Relaxed structures: Cmc21 Gd3GaO6(110) on P42/mnm MgF2(101)

2 cells of Gd3GaO6(110) on 3 of MgF2(101), with [001] along [10-1]; the film is strained by +0.9% and −3.7% in the plane and +1.8% along its normal. The learned potential PET-MAD placed the film on the substrate, for up to three pairs of terminations. DFT then relaxed up to 6 Å on each side of the interface, with the rest of the substrate held and the rest of the film rigid, and the same atoms of each slab alone.

The interface (96 F, 12 Ga, 36 Gd, 48 Mg and 72 O atoms), relaxed in r2SCAN+rVV10:
264
Lattice="0 5.495 0 -13.759 0 0 0 0 56" pbc="T T F"
F -12.851 2.258 7.481
F -8.264 2.258 7.481
F -3.678 2.258 7.481
F -12.378 5.004 7.479
F -7.792 5.004 7.479
F -3.205 5.004 7.479
Mg -13.629 0.723 8.268
Mg -9.043 0.723 8.268
Mg -4.457 0.723 8.268
Mg -11.597 3.471 8.267
Mg -7.01 3.471 8.267
Mg -2.424 3.471 8.267
F -10.572 1.837 8.934
F -5.986 1.837 8.934
F -1.399 1.837 8.934
F -10.069 4.585 8.936
F -5.483 4.585 8.936
F -0.896 4.585 8.936
F -12.857 0.598 10.058
F -8.271 0.598 10.058
F -3.684 0.598 10.058
F -12.369 3.345 10.058
F -7.782 3.345 10.058
F -3.196 3.345 10.058
Mg -11.445 1.75 10.768
Mg -6.859 1.75 10.768
Mg -2.273 1.75 10.768
Mg -9.193 4.497 10.769
Mg -4.607 4.497 10.769
Mg -0.021 4.497 10.769
F -10.568 0.156 11.533
F -5.982 0.156 11.533
F -1.395 0.156 11.533
F -10.07 2.903 11.533
F -5.484 2.903 11.533
F -0.897 2.903 11.533
F -12.371 1.682 12.543
F -7.784 1.682 12.543
F -3.198 1.682 12.543
F -12.854 4.429 12.543
F -8.268 4.429 12.543
F -3.681 4.429 12.543
Mg -11.466 0.093 13.308
Mg -6.88 0.093 13.308
Mg -2.293 0.093 13.308
Mg -9.173 2.84 13.308
Mg -4.586 2.84 13.308
Mg 0 2.84 13.308
F -10.078 1.252 14.073
F -5.491 1.252 14.073
F -0.905 1.252 14.073
F -10.561 3.999 14.073
F -5.975 3.999 14.073
F -1.388 3.999 14.073
F -12.371 0.015 15.07
F -7.784 0.015 15.07
F -3.198 0.015 15.07
F -12.854 2.762 15.07
F -8.268 2.762 15.07
F -3.681 2.762 15.07
Mg -9.173 1.173 15.834
Mg -4.586 1.173 15.834
Mg 0 1.173 15.834
Mg -11.466 3.921 15.834
Mg -6.88 3.921 15.834
Mg -2.293 3.921 15.834
F -10.561 2.332 16.599
F -5.975 2.332 16.599
F -1.388 2.332 16.599
F -10.078 5.08 16.599
F -5.491 5.08 16.599
F -0.905 5.08 16.599
F -12.854 1.095 17.596
F -8.268 1.095 17.596
F -3.681 1.095 17.596
F -12.371 3.842 17.596
F -7.784 3.842 17.596
F -3.198 3.842 17.596
Mg -11.466 2.254 18.36
Mg -6.88 2.254 18.36
Mg -2.293 2.254 18.36
Mg -9.173 5.001 18.36
Mg -4.586 5.001 18.36
Mg 0 5.001 18.36
F -10.561 0.665 19.125
F -5.975 0.665 19.125
F -1.388 0.665 19.125
F -10.078 3.413 19.125
F -5.491 3.413 19.125
F -0.905 3.413 19.125
F -12.371 2.175 20.122
F -7.784 2.175 20.122
F -3.198 2.175 20.122
F -12.854 4.923 20.122
F -8.268 4.923 20.122
F -3.681 4.923 20.122
Mg -11.466 0.587 20.887
Mg -6.88 0.587 20.887
Mg -2.293 0.587 20.887
Mg -9.173 3.334 20.887
Mg -4.586 3.334 20.887
Mg 0 3.334 20.887
F -10.068 1.741 21.608
F -10.6 4.457 21.616
F -5.959 4.501 21.625
F -5.453 1.729 21.677
F -0.915 1.747 21.694
F -1.423 4.466 21.676
F -7.758 0.55 22.631
F -8.256 3.278 22.625
F -12.383 0.511 22.669
F -3.168 0.507 22.725
F -12.912 3.276 22.688
F -3.689 3.268 22.703
Mg -9.196 1.698 23.364
Mg -11.463 4.364 23.404
Mg -6.852 4.454 23.351
Mg -13.751 1.69 23.493
Mg -4.528 1.673 23.49
Mg -2.31 4.373 23.505
F -10.068 0.071 23.993
F -10.603 2.767 24.144
F -5.953 2.852 24.131
F -0.885 0.033 24.154
F -5.447 0.081 24.186
F -1.443 2.784 24.333
F -7.8 4.426 25.034
F -8.302 1.599 25.126
F -12.224 4.327 25.228
F -12.842 1.553 25.316
F -3.192 4.333 25.448
F -3.712 1.571 25.454
Mg -9.293 5.467 25.741
Mg -6.975 2.818 25.775
Mg -13.723 5.316 25.815
Mg -4.757 5.437 26.023
Mg -11.325 2.742 26.181
Mg -2.242 2.716 26.285
F -9.85 3.894 26.492
F -10.469 1.085 26.655
F -6.149 1.262 26.663
F -0.535 3.735 26.723
F -5.875 4.059 26.691
F -1.176 0.955 26.787
O -11.861 2.735 28.183
O -2.257 2.825 28.339
O -8.776 2.58 28.508
Gd -0.108 2.028 28.567
Gd -6.797 1.786 28.846
Ga -10.426 1.908 29.035
O -5.034 2.965 28.975
O -3.797 0.225 29.449
Ga -3.553 2.021 29.39
O -10.608 0.158 29.523
O -0.123 0.388 30.01
Gd -8.827 4.372 30.121
Gd -1.96 4.566 30.078
O -6.972 0.196 30.248
O -0.219 3.141 30.432
O -7.15 3.002 30.684
Gd -12.156 4.426 30.739
O -10.428 2.857 30.76
Gd -5.291 4.262 30.837
O -3.226 2.905 31.04
O -9.094 0.085 32.092
O -2.146 0.147 32.076
Gd -0.249 1.625 32.145
Gd -7.096 1.485 32.279
O -12.2 0.328 32.465
O -5.227 0.282 32.546
O -12.37 3.109 32.74
Gd -10.587 1.802 32.821
O -5.465 3.036 32.82
Gd -3.674 1.786 32.994
O -8.616 2.872 33.499
O -1.674 2.899 33.539
Ga -8.833 4.685 33.695
Ga -1.927 4.707 33.675
O -7.391 0.222 34.308
O -0.512 0.222 34.308
Gd -12.356 4.548 34.439
Gd -5.476 4.548 34.439
O -10.146 5.462 34.744
O -3.267 5.462 34.744
O -10.718 2.719 35.358
O -3.838 2.719 35.358
Gd -8.501 1.768 35.663
Gd -1.622 1.768 35.663
O -13.484 2.958 35.792
O -6.605 2.958 35.792
Ga -12.049 1.949 36.432
Ga -5.17 1.949 36.432
O -12.222 0.115 36.591
O -5.342 0.115 36.591
Gd -10.268 4.502 37.161
Gd -3.389 4.502 37.161
O -8.481 0.305 37.324
O -1.601 0.305 37.324
O -8.725 3.029 37.596
O -1.845 3.029 37.596
Gd -13.756 4.294 37.898
Gd -6.877 4.294 37.898
O -11.819 2.908 38.028
O -4.939 2.908 38.028
O -10.593 0.146 39.161
O -3.713 0.146 39.161
Gd -8.633 1.529 39.299
Gd -1.754 1.529 39.299
O -13.658 0.281 39.607
O -6.778 0.281 39.607
O -7.034 3.057 39.876
O -0.154 3.057 39.876
Gd -12.113 1.798 40.032
Gd -5.234 1.798 40.032
O -10.121 2.879 40.596
O -3.241 2.879 40.596
Ga -10.35 4.696 40.757
Ga -3.47 4.696 40.757
O -8.919 0.222 41.399
O -2.039 0.222 41.399
Gd -7.004 4.548 41.53
Gd -0.124 4.548 41.53
O -11.674 5.462 41.834
O -4.795 5.462 41.834
O -12.245 2.719 42.449
O -5.366 2.719 42.449
Gd -10.029 1.768 42.754
Gd -3.149 1.768 42.754
O -8.132 2.958 42.883
O -1.253 2.958 42.883
Ga -13.577 1.949 43.522
Ga -6.697 1.949 43.522
O -6.899 0.124 43.649
O -0.02 0.124 43.649
O -10.01 0.294 44.349
O -3.131 0.294 44.349
Gd -11.8 4.527 44.261
Gd -4.92 4.527 44.261
O -10.248 3.024 44.69
O -3.368 3.024 44.69
Gd -8.419 4.284 44.897
Gd -1.54 4.284 44.897
O -13.366 2.934 45.073
O -6.487 2.934 45.073
O -12.074 0.211 46.182
O -5.195 0.211 46.182
Gd -10.195 1.57 46.41
Gd -3.316 1.57 46.41
O -8.332 0.303 46.518
O -1.453 0.303 46.518
Gd -13.526 1.736 46.992
Gd -6.647 1.736 46.992
O -8.51 3.006 47.09
O -1.63 3.006 47.09
O -11.773 2.973 47.575
O -4.894 2.973 47.575
Ga -11.914 4.766 47.868
Ga -5.034 4.766 47.868
Gd -8.519 4.699 48.346
Gd -1.64 4.699 48.346
O -10.395 0.158 48.389
O -3.515 0.158 48.389
O -13.426 0.009 48.643
O -6.546 0.009 48.643

The strained slab of Cmc21 Gd3GaO6(110) alone (12 Ga, 36 Gd and 72 O atoms), relaxed in r2SCAN+rVV10:
120
Lattice="0 5.495 0 -13.759 0 0 0 0 33.6" pbc="T T F"
O -8.927 2.768 6.661
O -2.048 2.768 6.661
Gd -6.929 1.933 6.931
Gd -0.05 1.933 6.931
O -11.934 2.948 6.918
O -5.054 2.948 6.918
Ga -10.435 2.033 7.451
Ga -3.556 2.033 7.451
O -10.613 0.245 7.736
O -3.733 0.245 7.736
O -6.968 0.286 8.291
O -0.089 0.286 8.291
Gd -8.833 4.494 8.33
Gd -1.954 4.494 8.33
O -7.128 3.047 8.769
O -0.248 3.047 8.769
Gd -12.149 4.316 8.95
Gd -5.269 4.316 8.95
O -10.255 2.92 9.158
O -3.375 2.92 9.159
O -9.021 0.134 10.306
O -2.141 0.134 10.306
Gd -7.082 1.538 10.431
Gd -0.203 1.538 10.431
O -12.126 0.286 10.695
O -5.247 0.286 10.695
O -12.352 3.063 10.987
O -5.473 3.063 10.987
Gd -10.556 1.791 11.127
Gd -3.676 1.791 11.127
O -8.559 2.883 11.724
O -1.68 2.883 11.724
Ga -8.792 4.691 11.893
Ga -1.912 4.691 11.893
O -7.364 0.221 12.508
O -0.484 0.221 12.508
Gd -12.328 4.547 12.639
Gd -5.449 4.547 12.639
O -10.119 5.461 12.944
O -3.239 5.461 12.944
O -10.69 2.718 13.558
O -3.811 2.718 13.558
Gd -8.474 1.767 13.863
Gd -1.594 1.767 13.863
O -13.457 2.956 13.992
O -6.577 2.956 13.992
Ga -12.022 1.948 14.632
Ga -5.142 1.948 14.632
O -12.194 0.114 14.791
O -5.315 0.114 14.791
Gd -10.241 4.501 15.361
Gd -3.361 4.501 15.361
O -8.453 0.304 15.524
O -1.574 0.304 15.524
O -8.697 3.028 15.796
O -1.817 3.028 15.796
Gd -13.729 4.293 16.098
Gd -6.849 4.293 16.098
O -11.791 2.907 16.228
O -4.912 2.907 16.228
O -10.565 0.144 17.361
O -3.686 0.144 17.361
Gd -8.606 1.528 17.499
Gd -1.726 1.528 17.499
O -13.63 0.28 17.807
O -6.751 0.28 17.807
O -7.006 3.055 18.075
O -0.127 3.055 18.075
Gd -12.086 1.797 18.232
Gd -5.206 1.797 18.232
O -10.093 2.878 18.796
O -3.214 2.878 18.796
Ga -10.322 4.695 18.957
Ga -3.443 4.695 18.957
O -8.891 0.221 19.598
O -2.011 0.221 19.598
Gd -6.976 4.547 19.73
Gd -0.097 4.547 19.73
O -11.646 5.461 20.034
O -4.767 5.461 20.034
O -12.218 2.718 20.648
O -5.338 2.718 20.648
Gd -10.001 1.767 20.953
Gd -3.122 1.767 20.953
O -8.105 2.956 21.082
O -1.225 2.956 21.082
Ga -13.549 1.948 21.722
Ga -6.67 1.948 21.722
O -13.751 0.123 21.849
O -6.872 0.123 21.849
O -9.982 0.293 22.549
O -3.103 0.293 22.549
Gd -11.772 4.526 22.461
Gd -4.893 4.526 22.461
O -10.22 3.023 22.89
O -3.341 3.023 22.89
Gd -8.392 4.283 23.096
Gd -1.512 4.283 23.096
O -13.338 2.933 23.273
O -6.459 2.933 23.273
O -12.047 0.209 24.382
O -5.167 0.209 24.382
Gd -10.168 1.569 24.61
Gd -3.288 1.569 24.61
O -8.305 0.301 24.718
O -1.425 0.301 24.718
Gd -13.498 1.735 25.191
Gd -6.619 1.735 25.191
O -8.482 3.005 25.289
O -1.603 3.005 25.289
O -11.746 2.972 25.775
O -4.866 2.972 25.775
Ga -11.886 4.765 26.068
Ga -5.007 4.765 26.068
Gd -8.492 4.698 26.546
Gd -1.612 4.698 26.546
O -10.367 0.157 26.589
O -3.488 0.157 26.589
O -13.398 0.007 26.843
O -6.519 0.007 26.843
